Relaxed structures: P42/mnm TaO2(110) on P63mc CdS(10-10)

3 cells of TaO2(110) on 2 of CdS(10-10), with [1-10] along [0001]; the film is strained by −3.1% and −3.4% in the plane and +1.3% along its normal. The learned potential PET-MAD placed the film on the substrate, for up to three pairs of terminations. DFT then relaxed up to 6 Å on each side of the interface, with the rest of the substrate held and the rest of the film rigid, and the same atoms of each slab alone.

The interface (24 Cd, 48 O, 24 S and 24 Ta atoms), relaxed in r2SCAN+rVV10:
120
Lattice="0 6.7608 0 -8.2985 0 0 0 0 48" pbc="T T F"
S -6.224 4.019 6.921
S -2.075 4.019 6.921
Cd -6.221 6.305 7.673
Cd -2.071 6.305 7.673
Cd -4.149 3.365 8.161
Cd 0 3.365 8.161
S -8.297 0.775 8.31
S -4.147 0.775 8.31
S -4.149 4.176 10.627
S 0 4.176 10.627
Cd -4.149 6.713 10.729
Cd 0 6.713 10.729
S -6.224 0.842 11.853
S -2.075 0.842 11.853
Cd -6.224 3.383 11.853
Cd -2.075 3.383 11.853
Cd -6.224 0.003 14.249
Cd -2.075 0.003 14.249
S -6.224 4.223 14.249
S -2.075 4.223 14.249
S -4.149 0.842 15.447
S 0 0.842 15.447
Cd -4.149 3.383 15.447
Cd 0 3.383 15.447
Cd -4.149 0.003 17.842
Cd 0 0.003 17.842
S -4.149 4.223 17.842
S 0 4.223 17.842
S -6.224 0.842 19.04
S -2.075 0.842 19.04
Cd -6.224 3.383 19.04
Cd -2.075 3.383 19.04
Cd -6.224 0.003 21.435
Cd -2.075 0.003 21.435
S -6.224 4.223 21.435
S -2.075 4.223 21.435
Cd -8.297 3.284 22.435
Cd -4.15 3.221 22.497
S 0 0.802 22.681
S -4.149 0.721 22.834
S -0.004 4.361 24.699
S -4.165 4.219 24.835
Cd -0.004 0.09 25.161
Cd -4.155 6.671 25.498
Cd -2.02 3.45 25.84
Cd -6.304 3.457 25.867
S -6.312 1.019 26.515
S -1.999 1.017 26.506
O -6.883 4.749 27.633
O -1.437 4.731 27.588
O -4.158 5.451 27.67
O -0.019 2.702 28.752
O -5.503 2.879 28.905
O -2.831 2.876 28.91
O -0.018 6.749 28.938
Ta -6.78 1.364 29.041
Ta -1.556 1.358 29.032
Ta -0.033 4.737 28.953
Ta -5.454 4.823 29.033
Ta -2.831 4.819 29.038
Ta -4.169 1.35 29.226
O -5.609 6.662 29.609
O -2.729 6.663 29.616
O -6.996 4.635 30.499
O -1.32 4.625 30.521
O -4.161 4.631 30.601
O -6.917 1.634 31.014
O -1.412 1.632 31.011
O -4.165 1.634 31.145
O -0.013 6.335 32.426
Ta -0.018 1.531 32.541
Ta -6.928 4.884 32.494
Ta -4.166 4.886 32.546
Ta -1.397 4.885 32.511
O -5.537 6.343 32.45
O -2.79 6.341 32.453
Ta -5.629 1.522 32.594
Ta -2.699 1.523 32.59
O -5.545 3.447 32.662
O -2.784 3.449 32.663
O -0.011 3.457 32.685
O -6.931 1.507 34.102
O -4.165 1.507 34.102
O -1.398 1.507 34.102
O -6.931 4.89 34.568
O -4.164 4.89 34.568
O -1.398 4.89 34.568
Ta -5.547 4.888 36.045
Ta -2.781 4.888 36.045
Ta -0.014 4.888 36.045
Ta -6.93 1.507 36.127
Ta -4.164 1.507 36.127
Ta -1.398 1.507 36.127
O -5.547 0.053 36.271
O -2.781 0.053 36.271
O -0.015 0.053 36.271
O -5.549 2.963 36.291
O -2.783 2.963 36.291
O -0.017 2.963 36.291
O -6.931 4.902 37.621
O -4.165 4.902 37.621
O -1.398 4.902 37.621
O -6.928 1.481 38.309
O -4.162 1.481 38.309
O -1.396 1.481 38.309
Ta -6.921 4.871 39.461
Ta -4.155 4.871 39.461
Ta -1.389 4.871 39.461
Ta -5.543 1.477 39.83
Ta -2.777 1.477 39.83
Ta -0.011 1.477 39.83
O -5.542 3.506 39.967
O -2.775 3.506 39.967
O -0.009 3.506 39.967
O -5.541 6.219 40.027
O -2.775 6.219 40.027
O -0.009 6.219 40.027
O -6.926 1.514 41.13
O -4.159 1.514 41.13
O -1.393 1.514 41.13

The strained slab of P42/mnm TaO2(110) alone (48 O and 24 Ta atoms), relaxed in r2SCAN+rVV10:
72
Lattice="0 6.7608 0 -8.2985 0 0 0 0 26.88" pbc="T T F"
O -6.942 4.566 6.447
O -4.224 4.969 6.407
O -1.364 4.963 6.42
Ta -2.8 4.91 7.524
O -5.525 0.207 7.667
O -2.79 0.161 7.725
O -0.059 0.208 7.67
O -5.496 2.904 7.824
O -2.792 2.908 7.77
O -0.087 2.903 7.826
Ta -8.198 4.958 7.857
Ta -5.681 4.958 7.86
Ta -6.94 1.549 8.233
Ta -4.152 1.522 8.328
Ta -1.432 1.523 8.333
O -4.146 4.964 9.357
O -1.434 4.959 9.353
O -6.94 4.794 9.536
O -6.942 1.489 10.096
O -4.145 1.455 10.2
O -1.435 1.457 10.206
Ta -4.124 4.914 11.292
Ta -1.453 4.91 11.286
O -2.795 3.438 11.537
O -0.144 3.45 11.616
O -5.445 3.459 11.61
Ta -6.951 4.804 11.569
O -8.297 6.293 11.595
O -5.588 6.285 11.597
Ta -8.256 1.492 11.715
Ta -5.618 1.493 11.712
O -2.789 6.346 11.697
Ta -2.795 1.52 11.796
O -6.94 1.49 13.213
O -4.174 1.49 13.213
O -1.408 1.49 13.213
O -6.94 4.874 13.679
O -4.174 4.874 13.679
O -1.408 4.874 13.679
Ta -6.94 1.491 15.237
Ta -4.174 1.491 15.237
Ta -1.408 1.491 15.237
Ta -5.556 4.872 15.155
Ta -2.79 4.872 15.155
Ta -0.024 4.872 15.155
O -5.557 0.036 15.381
O -2.791 0.036 15.381
O -0.024 0.036 15.381
O -5.559 2.947 15.402
O -2.793 2.947 15.402
O -0.027 2.947 15.402
O -6.94 4.886 16.732
O -4.174 4.886 16.732
O -1.408 4.886 16.732
O -6.938 1.465 17.42
O -4.172 1.465 17.42
O -1.405 1.465 17.42
Ta -6.931 4.855 18.571
Ta -4.165 4.855 18.571
Ta -1.399 4.855 18.571
Ta -5.553 1.461 18.94
Ta -2.786 1.461 18.94
Ta -0.02 1.461 18.94
O -5.551 3.49 19.077
O -2.785 3.49 19.077
O -0.019 3.49 19.077
O -5.551 6.203 19.138
O -2.785 6.203 19.138
O -0.019 6.203 19.138
O -6.935 1.498 20.24
O -4.169 1.498 20.24
O -1.403 1.498 20.24
